Relaxed crystal structures

Li7TaO6 (R3), relaxed in r2SCAN+rVV10:
{"group": "R3", "cell": {"a": 5.509, "c": 14.55}, "sites": [["Li", "3a", 0, 0, 0], ["Li", "9b", 0.0068, 0.3894, 0.4608], ["Li", "9b", 0.0167, 0.7296, 0.5631], ["Ta", "3a", 0, 0, 0.3461], ["O", "9b", 0.0483, 0.6768, 0.0936], ["O", "9b", 0.0549, 0.3535, 0.9309]]}

Li7TaO6 (P-1), relaxed in r2SCAN+rVV10:
{"group": "P-1", "cell": {"a": 5.315, "b": 5.31, "c": 10.039, "alpha": 91.45, "beta": 87.13, "gamma": 118.6}, "sites": [["Ta", "2i", 0.3552, 0.6647, 0.2432], ["O", "2i", 0.0508, 0.678, 0.3735], ["O", "2i", 0.3335, 0.3614, 0.3724], ["O", "2i", 0.6571, 0.9679, 0.3649], ["O", "2i", 0.6603, 0.6375, 0.1354], ["O", "2i", 0.3407, 0.9672, 0.1455], ["O", "2i", 0.0627, 0.3695, 0.1326], ["Li", "2i", 0.6989, 0.6446, 0.4279], ["Li", "2i", 0.3533, 0.0425, 0.4284], ["Li", "2i", 0.9615, 0.3073, 0.43], ["Li", "2i", 1.0188, 0.6976, 0.0525], ["Li", "2i", 0.3675, 0.2712, 0.0473], ["Li", "2i", 0.0101, -0.001, 0.2468], ["Li", "2i", 0.6881, 0.3002, 0.2212]]}

Ta2O3(OH)4·5H2O (C2), relaxed in r2SCAN+rVV10:
{"group": "C2", "cell": {"a": 9.562, "b": 5.418, "c": 9.342, "beta": 97.45}, "sites": [["Ta", "4c", 0.3512, 0, 0.1077], ["O", "2a", 0, 0.4302, 0], ["O", "4c", 0.2562, 0.6932, 0.0469], ["O", "4c", 0.4268, 0.32, 0.1856], ["O", "4c", 0.4457, 0.8533, 0.2867], ["O", "4c", 0.1699, 1.0515, 0.2305], ["O", "4c", 0.3016, 0.5344, 0.427], ["O", "2b", 0, 0.6914, 0.5], ["H", "4c", 0.0856, -0.0611, 0.2127], ["H", "4c", 0.3943, 0.7358, 0.344], ["H", "4c", 0.6277, 0.7104, 0.2504], ["H", "4c", 0.3742, 0.4658, 0.1478], ["H", "4c", 0.2701, 0.5988, 0.5138], ["H", "4c", 0.3734, 0.4085, 0.4603], ["H", "4c", 0.4932, 0.0806, 0.4157]]}

Pa2O3(OH)4·5H2O (C2), relaxed in r2SCAN+rVV10:
{"group": "C2", "cell": {"a": 9.954, "b": 5.825, "c": 9.714, "beta": 95.55}, "sites": [["Pa", "4c", 0.3418, 0, 0.1186], ["O", "2a", 0, 0.4223, 0], ["O", "4c", 0.2583, 0.676, 0.0566], ["O", "4c", 0.4278, 0.3297, 0.1856], ["O", "4c", 0.4551, 0.8499, 0.3011], ["O", "4c", 0.1476, 0.0566, 0.247], ["O", "4c", 0.3192, 0.5364, 0.4371], ["O", "2b", 0, 0.6865, 0.5], ["H", "4c", 0.0701, 0.9446, 0.2254], ["H", "4c", 0.4092, 0.737, 0.3583], ["H", "4c", 0.5962, 0.6982, 0.2664], ["H", "4c", 0.3743, 0.4632, 0.1521], ["H", "4c", 0.293, 0.5849, 0.5257], ["H", "4c", 0.3802, 0.406, 0.4597], ["H", "4c", 0.4989, 0.0814, 0.4209]]}

PaO2(OH)·3H2O (P-1), relaxed in r2SCAN+rVV10:
{"group": "P-1", "cell": {"a": 3.809, "b": 6.604, "c": 10.344, "alpha": 102.99, "beta": 91.94, "gamma": 89.94}, "sites": [["Pa", "2i", 0.7453, 0.7508, 0.006], ["O", "2i", 0.7578, 0.1092, 0.0575], ["O", "2i", 0.2531, 0.5999, 0.063], ["O", "2i", 0.7442, 0.8315, 0.2288], ["O", "2i", 0.3127, 0.3387, 0.2397], ["O", "2i", 0.8099, 0.2003, 0.3715], ["O", "2i", 0.2428, 0.7121, 0.367], ["H", "2i", 0.2858, 0.4886, 0.2895], ["H", "2i", 0.5169, 0.284, 0.286], ["H", "2i", 1.0104, 0.2537, 0.3311], ["H", "2i", 0.7881, 0.052, 0.3185], ["H", "2i", 0.5483, 0.784, 0.275], ["H", "2i", 0.039, 0.7634, 0.3195], ["H", "2i", 0.2123, 0.7499, 0.4641]]}

Pa(OH)5·H2O (Cm), relaxed in r2SCAN+rVV10:
{"group": "Cm", "cell": {"a": 7.009, "b": 12.026, "c": 6.104, "beta": 113.21}, "sites": [["Pa", "4b", 0, 0.3343, 0], ["O", "2a", 0.3795, 0, 0.0875], ["O", "2a", 0.6168, 0, 0.9032], ["O", "4b", 0.8573, 0.1742, 0.0979], ["O", "4b", 0.1442, 0.1739, 0.9098], ["O", "4b", 0.1371, 0.3358, 0.3933], ["O", "4b", 0.869, 0.3345, 0.6094], ["O", "2a", 0.1506, 0, 0.3441], ["O", "2a", 0.8618, 0, 0.6587], ["H", "2a", 0.2867, 0, 0.176], ["H", "2a", 0.7139, 0, 0.8212], ["H", "4b", 0.94, 0.1084, 0.1653], ["H", "4b", 0.0647, 0.1073, 0.8412], ["H", "4b", 0.2205, 0.0642, 0.4486], ["H", "4b", 0.7937, 0.0642, 0.5537], ["H", "4b", 0.0359, 0.336, 0.4712], ["H", "4b", 0.7837, 0.2681, 0.5293]]}

PaO(OH)3·2H2O (C2), no spin, relaxed in r2SCAN+rVV10:
{"group": "C2", "cell": {"a": 17.292, "b": 4.195, "c": 7.541, "beta": 91.65}, "sites": [["Pa", "4c", 0.0333, 0, 0.7485], ["O", "4c", 0.0348, 0.5011, 0.7508], ["O", "4c", 0.1639, 0.042, 0.7677], ["O", "4c", 0.0685, 0.003, 0.0601], ["O", "4c", 0.0697, 0.9887, 0.4506], ["O", "4c", 0.2267, 0.1755, 0.1018], ["O", "4c", 0.2159, 0.7617, 0.4235], ["H", "4c", 0.1204, 0.0517, 0.1058], ["H", "4c", 0.1217, 0.9042, 0.4264], ["H", "4c", 0.2685, 0.2781, 0.1758], ["H", "4c", 0.2504, -0.012, 0.0481], ["H", "4c", 0.2496, 0.7003, 0.3272], ["H", "4c", 0.2429, 0.9531, 0.4718], ["H", "4c", 0.1721, 0.167, 0.8747]]}

PaO(OH)3·2H2O (Cm), no spin, relaxed in r2SCAN+rVV10:
{"group": "Cm", "cell": {"a": 6.577, "b": 11.723, "c": 6.59, "beta": 112.95}, "sites": [["Pa", "4b", 0, 0.3293, 0.01], ["O", "2a", 0.3885, 0, 0.1181], ["O", "2a", 0.5933, 0, 0.8885], ["O", "4b", 0.8494, 0.183, 0.1018], ["O", "4b", 0.1166, 0.1705, 0.8673], ["O", "4b", 0.1479, 0.3287, 0.3896], ["O", "4b", 0.8576, 0.3406, 0.5942], ["O", "2a", 0.0809, 0, 0.2916], ["O", "2a", 0.8353, 0, 0.6385], ["H", "2a", 0.2744, 0, 0.1813], ["H", "2a", 0.6856, 0, 0.8001], ["H", "4b", -0.0122, 0.0678, 0.2218], ["H", "4b", 0.0327, 0.1011, 0.8086], ["H", "4b", 0.2621, 0.0944, 0.5291], ["H", "4b", 0.7776, 0.0668, 0.5359], ["H", "4b", 0.034, 0.3333, 0.4513], ["H", "4b", 0.2691, 0.2307, 0.5094]]}

Y(O2)(OH)·3H2O (P21/m), relaxed in r2SCAN+rVV10:
{"group": "P2_1/m", "cell": {"a": 6.526, "b": 4.083, "c": 9.554, "beta": 101.47}, "sites": [["Y", "2e", 0.7415, 0.25, -0.0286], ["O", "2e", 0.1118, 0.25, 0.0911], ["O", "2e", 0.9612, 0.25, 0.1891], ["O", "2e", 0.6216, 0.75, 0.0677], ["O", "2e", 0.3682, 0.75, 0.2763], ["O", "2e", 0.2789, 0.25, 0.4223], ["O", "2e", 0.8705, 0.75, 0.3414], ["H", "2e", 0.6742, 0.75, 0.1709], ["H", "4f", 0.3575, 0.5605, 0.3391], ["H", "2e", 0.1476, 0.25, 0.3511], ["H", "2e", 0.236, 0.25, 0.5163], ["H", "4f", 0.9219, 0.562, 0.2933]]}

Sc(O2)(OH)·3H2O (Cm), relaxed in r2SCAN+rVV10:
{"group": "Cm", "cell": {"a": 6.797, "b": 11.16, "c": 6.533, "beta": 112.67}, "sites": [["Sc", "4b", 0, 0.3463, 0], ["O", "2a", 0.6932, 0, 0.0682], ["O", "2a", 0.3078, 0, 0.9235], ["O", "4b", 0.2706, 0.2302, 0.1143], ["O", "4b", 0.7231, 0.2338, 0.8802], ["O", "4b", 0.1374, 0.3496, 0.3965], ["O", "4b", 0.8602, 0.35, 0.5904], ["O", "2a", 0.1321, 0, 0.244], ["O", "2a", 0.8638, 0, 0.7455], ["H", "2a", 0.8476, 0, 0.1417], ["H", "2a", 0.1536, 0, 0.849], ["H", "4b", 0.1736, 0.069, 0.1758], ["H", "4b", 0.8227, 0.0686, 0.8143], ["H", "4b", 0.2586, 0.0878, 0.515], ["H", "4b", 0.7365, 0.0872, 0.4713], ["H", "4b", 0.2822, 0.2252, 0.5287], ["H", "4b", 0.03, 0.3515, 0.4658]]}

Be7O6S (P63), relaxed in r2SCAN+rVV10:
{"group": "P6_3", "cell": {"a": 7.427, "c": 4.559}, "sites": [["Be", "2b", "1/3", "2/3", 0.95], ["Be", "6c", 0.1961, 0.23, 0.034], ["Be", "6c", 0.6115, 0.5548, 0.0425], ["S", "2b", "1/3", "2/3", 0.3972], ["O", "6c", 0.195, 0.2245, 0.4104], ["O", "6c", 0.6236, 0.533, 0.4006]]}

Be7O6S (R3), relaxed in r2SCAN+rVV10:
{"group": "R3", "cell": {"a": 7.407, "c": 6.87}, "sites": [["S", "3a", 0, 0, 0], ["O", "9b", 0.1408, 0.4329, 0.0111], ["O", "9b", 0.8633, 0.5688, 0.9913], ["Be", "3a", 0, 0, 0.2899], ["Be", "9b", 0.2168, 0.2742, 0.8994], ["Be", "9b", 0.1379, 0.4284, 0.2544]]}
